Relaxed structures from a DFT study of CH3CH2C adsorbed on N-terminated ε-TaN(10-11)

They can include metastable forms and reference structures, such as a clean host or a free molecule. Learned potentials proposed many of the starting structures, and made any amorphous part.

A slab (C3H5N48Ta48), relaxed in rev-vdW-DF2 with the first 56 atoms held:
104
Lattice="10.7408 0 0 0 10.4199 0 0 0 27.5" pbc="T T F"
N 3.712 1.023 6
N 9.083 3.628 6
N 3.712 6.233 6
N 9.083 8.838 6
Ta 5.541 0 6.553
Ta 0.17 2.605 6.553
Ta 5.541 5.21 6.553
Ta 0.17 7.815 6.553
Ta 2.224 0 6.961
N 7.594 0.559 6.961
Ta 7.594 2.605 6.961
N 2.224 3.164 6.961
Ta 2.224 5.21 6.961
N 7.594 5.769 6.961
Ta 7.594 7.815 6.961
N 2.224 8.374 6.961
Ta 9.648 0 7.369
Ta 4.277 2.605 7.369
Ta 9.648 5.21 7.369
Ta 4.277 7.815 7.369
N 0.735 1.023 7.922
N 6.106 3.628 7.922
N 0.735 6.233 7.922
N 6.106 8.838 7.922
N 5.292 1.023 8.447
N 10.662 3.628 8.447
N 5.292 6.233 8.447
N 10.662 8.838 8.447
Ta 7.12 0 9
Ta 1.75 2.605 9
Ta 7.12 5.21 9
Ta 1.75 7.815 9
Ta 3.803 0 9.408
N 9.174 0.559 9.408
Ta 9.174 2.605 9.408
N 3.803 3.164 9.408
Ta 3.803 5.21 9.408
N 9.174 5.769 9.408
Ta 9.174 7.815 9.408
N 3.803 8.374 9.408
Ta 0.486 0 9.816
Ta 5.857 2.605 9.816
Ta 0.486 5.21 9.816
Ta 5.857 7.815 9.816
N 2.315 1.023 10.369
N 7.685 3.628 10.369
N 2.315 6.233 10.369
N 7.685 8.838 10.369
N 6.872 1.023 10.894
N 1.501 3.628 10.894
N 6.872 6.233 10.894
N 1.501 8.838 10.894
Ta 8.7 0 11.447
Ta 3.33 2.605 11.447
Ta 8.7 5.21 11.447
Ta 3.33 7.815 11.447
Ta 5.386 10.415 11.849
N 0.009 0.543 11.864
Ta 0.025 2.585 11.855
N 5.386 3.167 11.864
Ta 5.383 5.205 11.852
N 0.007 5.757 11.868
Ta 0.017 7.801 11.862
N 5.378 8.373 11.857
Ta 7.443 2.606 12.273
Ta 2.061 5.203 12.274
Ta 7.434 7.834 12.252
Ta 2.062 10.414 12.266
N 3.901 1.025 12.797
N 9.289 3.624 12.818
N 3.906 6.232 12.804
N 9.263 8.839 12.798
N 8.413 6.244 13.249
N 8.418 1.001 13.337
N 3.047 3.604 13.34
N 3.043 8.82 13.331
Ta 4.982 2.647 13.936
Ta 4.98 7.829 13.942
Ta 10.333 10.397 13.939
Ta 10.31 5.189 13.96
Ta 6.853 0.01 14.264
N 1.624 0.553 14.326
Ta 1.506 2.57 14.255
N 7.027 3.216 14.337
N 1.604 5.795 14.328
Ta 1.495 7.814 14.266
N 6.988 8.422 14.307
Ta 6.975 5.251 14.382
Ta 3.725 0.034 14.593
Ta 9.089 2.587 14.626
Ta 3.746 5.248 14.608
Ta 9.005 7.744 14.65
N 0.025 3.53 15.138
N 5.368 0.988 15.162
N 5.384 6.197 15.173
N 10.707 8.716 15.156
C 8.814 5.778 15.615
H 8.796 3.189 16.908
C 9.036 5.367 17.067
H 7.269 4.065 17.251
H 10.116 5.273 17.278
C 8.35 4.057 17.459
H 8.661 6.155 17.747
H 8.502 3.81 18.521

A slab (C3H5N48Ta48), relaxed in rev-vdW-DF2 with the first 56 atoms held:
104
Lattice="10.7408 0 0 0 10.4199 0 0 0 27.5" pbc="T T F"
N 3.712 1.023 6
N 9.083 3.628 6
N 3.712 6.233 6
N 9.083 8.838 6
Ta 5.541 0 6.553
Ta 0.17 2.605 6.553
Ta 5.541 5.21 6.553
Ta 0.17 7.815 6.553
Ta 2.224 0 6.961
N 7.594 0.559 6.961
Ta 7.594 2.605 6.961
N 2.224 3.164 6.961
Ta 2.224 5.21 6.961
N 7.594 5.769 6.961
Ta 7.594 7.815 6.961
N 2.224 8.374 6.961
Ta 9.648 0 7.369
Ta 4.277 2.605 7.369
Ta 9.648 5.21 7.369
Ta 4.277 7.815 7.369
N 0.735 1.023 7.922
N 6.106 3.628 7.922
N 0.735 6.233 7.922
N 6.106 8.838 7.922
N 5.292 1.023 8.447
N 10.662 3.628 8.447
N 5.292 6.233 8.447
N 10.662 8.838 8.447
Ta 7.12 0 9
Ta 1.75 2.605 9
Ta 7.12 5.21 9
Ta 1.75 7.815 9
Ta 3.803 0 9.408
N 9.174 0.559 9.408
Ta 9.174 2.605 9.408
N 3.803 3.164 9.408
Ta 3.803 5.21 9.408
N 9.174 5.769 9.408
Ta 9.174 7.815 9.408
N 3.803 8.374 9.408
Ta 0.486 0 9.816
Ta 5.857 2.605 9.816
Ta 0.486 5.21 9.816
Ta 5.857 7.815 9.816
N 2.315 1.023 10.369
N 7.685 3.628 10.369
N 2.315 6.233 10.369
N 7.685 8.838 10.369
N 6.872 1.023 10.894
N 1.501 3.628 10.894
N 6.872 6.233 10.894
N 1.501 8.838 10.894
Ta 8.7 0 11.447
Ta 3.33 2.605 11.447
Ta 8.7 5.21 11.447
Ta 3.33 7.815 11.447
Ta 0.016 7.809 11.848
N 0.015 0.562 11.864
Ta 0.013 2.6 11.853
N 5.377 3.152 11.867
Ta 5.388 5.195 11.862
N 0.008 5.768 11.856
N 5.381 8.359 11.863
Ta 5.395 10.401 11.856
Ta 2.071 0.003 12.276
Ta 7.43 2.596 12.274
Ta 2.065 5.229 12.252
Ta 7.434 7.81 12.265
N 3.916 1.018 12.818
N 9.276 3.627 12.805
N 3.893 6.236 12.796
N 9.272 8.839 12.796
N 3.044 3.638 13.249
N 8.417 0.998 13.343
N 8.413 6.214 13.333
N 3.047 8.816 13.331
Ta 10.355 0.042 13.938
Ta 10.352 5.223 13.941
Ta 4.965 7.792 13.937
Ta 4.938 2.588 13.961
N 6.973 3.185 14.329
Ta 6.865 5.206 14.266
N 1.619 5.818 14.306
Ta 1.482 7.825 14.263
N 6.996 8.375 14.323
Ta 6.875 10.388 14.26
N 1.664 0.612 14.361
Ta 1.605 2.647 14.386
Ta 9.115 2.644 14.608
Ta 3.639 5.14 14.65
Ta 9.096 7.851 14.593
Ta 3.73 10.395 14.614
N 5.381 0.923 15.153
N 0.013 3.594 15.171
N 5.339 6.117 15.154
N 10.739 8.802 15.161
C 3.429 3.184 15.62
C 3.599 2.766 17.073
H 3.589 1.657 17.164
H 5.768 2.876 17.197
H 2.729 3.115 17.659
C 4.889 3.275 17.728
H 4.944 4.375 17.688
H 4.949 2.965 18.781

A slab (C3H5N48Ta48), relaxed in rev-vdW-DF2 with the first 56 atoms held:
104
Lattice="10.7408 0 0 0 10.4199 0 0 0 27.5" pbc="T T F"
N 3.712 1.023 6
N 9.083 3.628 6
N 3.712 6.233 6
N 9.083 8.838 6
Ta 5.541 0 6.553
Ta 0.17 2.605 6.553
Ta 5.541 5.21 6.553
Ta 0.17 7.815 6.553
Ta 2.224 0 6.961
N 7.594 0.559 6.961
Ta 7.594 2.605 6.961
N 2.224 3.164 6.961
Ta 2.224 5.21 6.961
N 7.594 5.769 6.961
Ta 7.594 7.815 6.961
N 2.224 8.374 6.961
Ta 9.648 0 7.369
Ta 4.277 2.605 7.369
Ta 9.648 5.21 7.369
Ta 4.277 7.815 7.369
N 0.735 1.023 7.922
N 6.106 3.628 7.922
N 0.735 6.233 7.922
N 6.106 8.838 7.922
N 5.292 1.023 8.447
N 10.662 3.628 8.447
N 5.292 6.233 8.447
N 10.662 8.838 8.447
Ta 7.12 0 9
Ta 1.75 2.605 9
Ta 7.12 5.21 9
Ta 1.75 7.815 9
Ta 3.803 0 9.408
N 9.174 0.559 9.408
Ta 9.174 2.605 9.408
N 3.803 3.164 9.408
Ta 3.803 5.21 9.408
N 9.174 5.769 9.408
Ta 9.174 7.815 9.408
N 3.803 8.374 9.408
Ta 0.486 0 9.816
Ta 5.857 2.605 9.816
Ta 0.486 5.21 9.816
Ta 5.857 7.815 9.816
N 2.315 1.023 10.369
N 7.685 3.628 10.369
N 2.315 6.233 10.369
N 7.685 8.838 10.369
N 6.872 1.023 10.894
N 1.501 3.628 10.894
N 6.872 6.233 10.894
N 1.501 8.838 10.894
Ta 8.7 0 11.447
Ta 3.33 2.605 11.447
Ta 8.7 5.21 11.447
Ta 3.33 7.815 11.447
Ta 5.386 5.205 11.848
N 0.007 0.546 11.869
Ta 0.018 2.589 11.861
N 5.378 3.163 11.856
N 0.01 5.754 11.863
Ta 0.025 7.796 11.857
N 5.385 8.377 11.864
Ta 5.384 10.415 11.854
Ta 7.434 2.624 12.252
Ta 2.064 5.205 12.265
Ta 7.441 7.817 12.275
Ta 2.06 10.411 12.275
N 3.906 1.022 12.806
N 9.263 3.628 12.798
N 3.902 6.235 12.796
N 9.287 8.835 12.819
N 8.415 1.036 13.246
N 3.043 3.61 13.331
N 8.418 6.21 13.33
N 3.047 8.814 13.342
Ta 4.981 2.62 13.942
Ta 10.337 5.189 13.937
Ta 4.984 7.858 13.938
Ta 10.306 10.403 13.965
N 1.602 0.582 14.33
Ta 1.495 2.603 14.264
N 6.986 3.215 14.305
Ta 6.852 5.222 14.263
N 1.627 5.769 14.324
Ta 1.506 7.783 14.261
Ta 6.978 0.042 14.386
N 7.033 8.424 14.356
Ta 3.747 0.04 14.61
Ta 9.003 2.546 14.647
Ta 3.726 5.246 14.592
Ta 9.101 7.79 14.613
N 5.386 0.989 15.173
N 10.713 3.514 15.151
N 5.368 6.198 15.161
N 0.014 8.734 15.155
C 8.805 0.571 15.598
C 8.963 0.312 17.086
H 9.93 10.24 17.295
H 8.184 10.027 17.444
H 9.656 2.317 17.608
H 7.882 2.097 17.73
C 8.859 1.612 17.898
H 8.961 1.429 18.979

A slab (C3H5N48Ta48), relaxed in rev-vdW-DF2 with the first 56 atoms held:
104
Lattice="10.7408 0 0 0 10.4199 0 0 0 27.5" pbc="T T F"
N 3.712 1.023 6
N 9.083 3.628 6
N 3.712 6.233 6
N 9.083 8.838 6
Ta 5.541 0 6.553
Ta 0.17 2.605 6.553
Ta 5.541 5.21 6.553
Ta 0.17 7.815 6.553
Ta 2.224 0 6.961
N 7.594 0.559 6.961
Ta 7.594 2.605 6.961
N 2.224 3.164 6.961
Ta 2.224 5.21 6.961
N 7.594 5.769 6.961
Ta 7.594 7.815 6.961
N 2.224 8.374 6.961
Ta 9.648 0 7.369
Ta 4.277 2.605 7.369
Ta 9.648 5.21 7.369
Ta 4.277 7.815 7.369
N 0.735 1.023 7.922
N 6.106 3.628 7.922
N 0.735 6.233 7.922
N 6.106 8.838 7.922
N 5.292 1.023 8.447
N 10.662 3.628 8.447
N 5.292 6.233 8.447
N 10.662 8.838 8.447
Ta 7.12 0 9
Ta 1.75 2.605 9
Ta 7.12 5.21 9
Ta 1.75 7.815 9
Ta 3.803 0 9.408
N 9.174 0.559 9.408
Ta 9.174 2.605 9.408
N 3.803 3.164 9.408
Ta 3.803 5.21 9.408
N 9.174 5.769 9.408
Ta 9.174 7.815 9.408
N 3.803 8.374 9.408
Ta 0.486 0 9.816
Ta 5.857 2.605 9.816
Ta 0.486 5.21 9.816
Ta 5.857 7.815 9.816
N 2.315 1.023 10.369
N 7.685 3.628 10.369
N 2.315 6.233 10.369
N 7.685 8.838 10.369
N 6.872 1.023 10.894
N 1.501 3.628 10.894
N 6.872 6.233 10.894
N 1.501 8.838 10.894
Ta 8.7 0 11.447
Ta 3.33 2.605 11.447
Ta 8.7 5.21 11.447
Ta 3.33 7.815 11.447
Ta 0.016 2.6 11.848
N 0.007 0.558 11.856
N 5.38 3.149 11.863
Ta 5.395 5.191 11.857
N 0.015 5.772 11.864
Ta 0.014 7.81 11.854
N 5.378 8.361 11.869
Ta 5.389 10.404 11.861
Ta 2.063 0.019 12.251
Ta 7.434 2.6 12.265
Ta 2.071 5.212 12.275
Ta 7.43 7.807 12.275
N 3.893 1.023 12.798
N 9.272 3.63 12.796
N 3.917 6.23 12.819
N 9.277 8.837 12.806
N 3.044 8.851 13.246
N 8.413 1.005 13.331
N 3.048 3.605 13.33
N 8.417 6.209 13.342
Ta 10.351 0.014 13.942
Ta 4.966 2.584 13.937
Ta 10.354 5.253 13.938
Ta 4.935 7.798 13.965
N 1.615 0.61 14.305
Ta 1.481 2.618 14.263
N 6.998 3.164 14.324
Ta 6.876 5.178 14.261
N 6.972 8.397 14.33
Ta 6.865 10.417 14.265
N 1.663 5.819 14.356
Ta 1.608 7.857 14.386
Ta 9.096 2.641 14.593
Ta 3.731 5.185 14.613
Ta 9.117 7.854 14.61
Ta 3.632 10.361 14.646
N 5.342 0.909 15.151
N 10.738 3.594 15.162
N 5.384 6.129 15.155
N 0.015 8.804 15.173
C 3.434 8.386 15.598
C 3.593 8.131 17.085
H 4.583 7.689 17.301
H 2.852 7.385 17.437
H 4.172 10.173 17.609
H 2.413 9.852 17.726
C 3.414 9.422 17.898
H 3.526 9.247 18.979

A slab (C3H5N48Ta48), relaxed in rev-vdW-DF2 with the first 56 atoms held:
104
Lattice="10.7408 0 0 0 10.4199 0 0 0 27.5" pbc="T T F"
N 3.712 1.023 6
N 9.083 3.628 6
N 3.712 6.233 6
N 9.083 8.838 6
Ta 5.541 0 6.553
Ta 0.17 2.605 6.553
Ta 5.541 5.21 6.553
Ta 0.17 7.815 6.553
Ta 2.224 0 6.961
N 7.594 0.559 6.961
Ta 7.594 2.605 6.961
N 2.224 3.164 6.961
Ta 2.224 5.21 6.961
N 7.594 5.769 6.961
Ta 7.594 7.815 6.961
N 2.224 8.374 6.961
Ta 9.648 0 7.369
Ta 4.277 2.605 7.369
Ta 9.648 5.21 7.369
Ta 4.277 7.815 7.369
N 0.735 1.023 7.922
N 6.106 3.628 7.922
N 0.735 6.233 7.922
N 6.106 8.838 7.922
N 5.292 1.023 8.447
N 10.662 3.628 8.447
N 5.292 6.233 8.447
N 10.662 8.838 8.447
Ta 7.12 0 9
Ta 1.75 2.605 9
Ta 7.12 5.21 9
Ta 1.75 7.815 9
Ta 3.803 0 9.408
N 9.174 0.559 9.408
Ta 9.174 2.605 9.408
N 3.803 3.164 9.408
Ta 3.803 5.21 9.408
N 9.174 5.769 9.408
Ta 9.174 7.815 9.408
N 3.803 8.374 9.408
Ta 0.486 0 9.816
Ta 5.857 2.605 9.816
Ta 0.486 5.21 9.816
Ta 5.857 7.815 9.816
N 2.315 1.023 10.369
N 7.685 3.628 10.369
N 2.315 6.233 10.369
N 7.685 8.838 10.369
N 6.872 1.023 10.894
N 1.501 3.628 10.894
N 6.872 6.233 10.894
N 1.501 8.838 10.894
Ta 8.7 0 11.447
Ta 3.33 2.605 11.447
Ta 8.7 5.21 11.447
Ta 3.33 7.815 11.447
Ta 0.016 2.6 11.848
N 0.007 0.558 11.856
N 5.38 3.149 11.863
Ta 5.395 5.191 11.857
N 0.015 5.772 11.864
Ta 0.014 7.81 11.854
N 5.378 8.361 11.869
Ta 5.389 10.404 11.861
Ta 2.063 0.019 12.251
Ta 7.434 2.6 12.265
Ta 2.071 5.212 12.275
Ta 7.43 7.807 12.275
N 3.893 1.023 12.798
N 9.272 3.63 12.796
N 3.917 6.23 12.819
N 9.277 8.837 12.806
N 3.044 8.851 13.246
N 8.413 1.005 13.331
N 3.048 3.606 13.33
N 8.417 6.209 13.342
Ta 10.351 0.015 13.942
Ta 4.966 2.584 13.937
Ta 10.354 5.253 13.938
Ta 4.935 7.798 13.965
N 1.615 0.611 14.305
Ta 1.481 2.618 14.263
N 6.998 3.164 14.324
Ta 6.877 5.178 14.261
N 6.972 8.397 14.33
Ta 6.865 10.417 14.265
N 1.663 5.819 14.356
Ta 1.608 7.857 14.386
Ta 9.096 2.641 14.593
Ta 3.731 5.185 14.613
Ta 9.117 7.854 14.609
Ta 3.632 10.36 14.646
N 5.342 0.909 15.151
N 10.738 3.594 15.162
N 5.384 6.129 15.155
N 0.015 8.804 15.173
C 3.435 8.386 15.598
C 3.593 8.128 17.085
H 4.581 7.68 17.298
H 2.848 7.385 17.437
H 4.187 10.163 17.616
H 2.425 9.856 17.731
C 3.423 9.418 17.901
H 3.533 9.237 18.982
